Relaxed crystal structures

ZrRhP (Pnma), relaxed in r2SCAN:
{"group": "Pnma", "cell": {"a": 6.516, "b": 3.799, "c": 7.41}, "sites": [["Zr", "4c", 0.0268, 0.25, 0.6808], ["Rh", "4c", 0.1439, 0.25, 0.0626], ["P", "4c", 0.2605, 0.25, 0.378]]}

NbRuP (Pnma), relaxed in r2SCAN:
{"group": "Pnma", "cell": {"a": 6.344, "b": 3.718, "c": 7.167}, "sites": [["Nb", "4c", 0.024, 0.25, 0.672], ["Ru", "4c", 0.1447, 0.25, 0.0626], ["P", "4c", 0.2702, 0.25, 0.3758]]}

MoReP (Pnma), relaxed in r2SCAN:
{"group": "Pnma", "cell": {"a": 5.867, "b": 4.08, "c": 7.019}, "sites": [["Mo", "4c", -0.0006, 0.25, 0.6783], ["Re", "4c", 0.1373, 0.25, 0.0684], ["P", "4c", 0.2429, 0.25, 0.3918]]}

MoReP (Pnma), relaxed in r2SCAN:
{"group": "Pnma", "cell": {"a": 5.606, "b": 2.967, "c": 10.088}, "sites": [["Re", "4c", 0.8234, 0.25, 0.0569], ["Mo", "4c", 0.8591, 0.25, 0.7817], ["P", "4c", 0.4012, 0.25, 0.1033]]}

NbOsP (Pnma), relaxed in r2SCAN:
{"group": "Pnma", "cell": {"a": 6.379, "b": 3.76, "c": 7.151}, "sites": [["Nb", "4c", 0.0227, 0.25, 0.67], ["Os", "4c", 0.1451, 0.25, 0.0636], ["P", "4c", 0.2711, 0.25, 0.3758]]}

LaRu2P (Cmcm), relaxed in r2SCAN:
{"group": "Cmcm", "cell": {"a": 4.182, "b": 17.143, "c": 4.072}, "sites": [["La", "4c", 0, 0.1003, 0.25], ["P", "4c", 0, 0.3186, 0.25], ["Ru", "4c", 0, 0.4605, 0.25], ["Ru", "4c", 0, 0.7506, 0.25]]}

Zr2RuPdP2 (P21/m), relaxed in r2SCAN:
{"group": "P2_1/m", "cell": {"a": 6.55, "b": 3.828, "c": 7.464, "beta": 88.36}, "sites": [["Zr", "2e", 0.0253, 0.25, 0.6856], ["Zr", "2e", 0.5263, 0.25, 0.8262], ["Ru", "2e", 0.1406, 0.25, 0.0583], ["Pd", "2e", 0.6459, 0.25, 0.4357], ["P", "2e", 0.2509, 0.25, 0.3653], ["P", "2e", 0.7689, 0.25, 0.1101]]}

ZrMoRu2P2 (P21/m), relaxed in r2SCAN:
{"group": "P2_1/m", "cell": {"a": 6.246, "b": 3.867, "c": 7.125, "beta": 89.72}, "sites": [["Zr", "2e", 0.0278, 0.25, 0.6864], ["Mo", "2e", 0.5227, 0.25, 0.8341], ["Ru", "2e", 0.1475, 0.25, 0.0647], ["Ru", "2e", 0.6472, 0.25, 0.442], ["P", "2e", 0.2843, 0.25, 0.3701], ["P", "2e", 0.7534, 0.25, 0.1111]]}

ZrMoRu2P2 (P21/m), relaxed in PBEsol:
{"group": "P2_1/m", "cell": {"a": 6.188, "b": 3.856, "c": 7.082, "beta": 89.73}, "sites": [["Zr", "2e", 0.0276, 0.25, 0.6859], ["Mo", "2e", 0.5235, 0.25, 0.8332], ["Ru", "2e", 0.1481, 0.25, 0.0636], ["Ru", "2e", 0.6471, 0.25, 0.4418], ["P", "2e", 0.2837, 0.25, 0.3693], ["P", "2e", 0.7521, 0.25, 0.1116]]}

HfMoRu2P2 (P21/m), relaxed in PBEsol:
{"group": "P2_1/m", "cell": {"a": 6.147, "b": 3.859, "c": 7.069, "beta": 89.9}, "sites": [["Hf", "2e", 0.0283, 0.25, 0.6862], ["Mo", "2e", 0.5231, 0.25, 0.8337], ["Ru", "2e", 0.1471, 0.25, 0.0659], ["Ru", "2e", 0.6498, 0.25, 0.4429], ["P", "2e", 0.2829, 0.25, 0.3696], ["P", "2e", 0.7521, 0.25, 0.1119]]}

TiMoRu2P2 (P21/m), relaxed in PBEsol:
{"group": "P2_1/m", "cell": {"a": 6.057, "b": 3.803, "c": 6.963, "beta": 90.14}, "sites": [["Ti", "2e", 0.0267, 0.25, 0.6845], ["Mo", "2e", 0.522, 0.25, 0.8326], ["Ru", "2e", 0.1444, 0.25, 0.0674], ["Ru", "2e", 0.6504, 0.25, 0.4416], ["P", "2e", 0.2702, 0.25, 0.3771], ["P", "2e", 0.7576, 0.25, 0.1173]]}

TiMoRu2P2 (P21/m), relaxed in r2SCAN:
{"group": "P2_1/m", "cell": {"a": 6.125, "b": 3.803, "c": 6.999, "beta": 90.01}, "sites": [["Ti", "2e", 0.027, 0.25, 0.6843], ["Mo", "2e", 0.5217, 0.25, 0.833], ["Ru", "2e", 0.1435, 0.25, 0.0688], ["Ru", "2e", 0.6508, 0.25, 0.4418], ["P", "2e", 0.272, 0.25, 0.3771], ["P", "2e", 0.7598, 0.25, 0.1173]]}

TiWRu2P2 (P21/m), relaxed in r2SCAN:
{"group": "P2_1/m", "cell": {"a": 6.117, "b": 3.797, "c": 6.999, "beta": 90}, "sites": [["Ti", "2e", 0.0275, 0.25, 0.6827], ["W", "2e", 0.5221, 0.25, 0.8339], ["Ru", "2e", 0.1448, 0.25, 0.068], ["Ru", "2e", 0.6483, 0.25, 0.4405], ["P", "2e", 0.2696, 0.25, 0.377], ["P", "2e", 0.76, 0.25, 0.1187]]}

ZrWRu2P2 (P21/m), relaxed in PBEsol:
{"group": "P2_1/m", "cell": {"a": 6.208, "b": 3.836, "c": 7.089, "beta": 89.74}, "sites": [["Zr", "2e", 0.0267, 0.25, 0.6836], ["W", "2e", 0.5236, 0.25, 0.8343], ["Ru", "2e", 0.1492, 0.25, 0.0623], ["Ru", "2e", 0.644, 0.25, 0.4398], ["P", "2e", 0.2805, 0.25, 0.3701], ["P", "2e", 0.7545, 0.25, 0.1148]]}

ZrMoRu2P2 (Pmn21), relaxed in PBEsol:
{"group": "Pmn2_1", "cell": {"a": 3.73, "b": 6.308, "c": 7.162}, "sites": [["Zr", "2a", 0, 0.7722, 0.672], ["Mo", "2a", 0, 0.2747, 0.8244], ["Ru", "2a", 0, 0.8964, 0.059], ["Ru", "2a", 0, 0.3944, 0.4349], ["P", "2a", 0, 0.0143, 0.3715], ["P", "2a", 0, 0.5268, 0.1185]]}

ZrWRu2P2 (P21/m), relaxed in r2SCAN:
{"group": "P2_1/m", "cell": {"a": 6.241, "b": 3.861, "c": 7.118, "beta": 89.66}, "sites": [["Zr", "2e", 0.0279, 0.25, 0.6853], ["W", "2e", 0.5233, 0.25, 0.835], ["Ru", "2e", 0.1486, 0.25, 0.0637], ["Ru", "2e", 0.6447, 0.25, 0.4403], ["P", "2e", 0.2824, 0.25, 0.3697], ["P", "2e", 0.7532, 0.25, 0.1127]]}
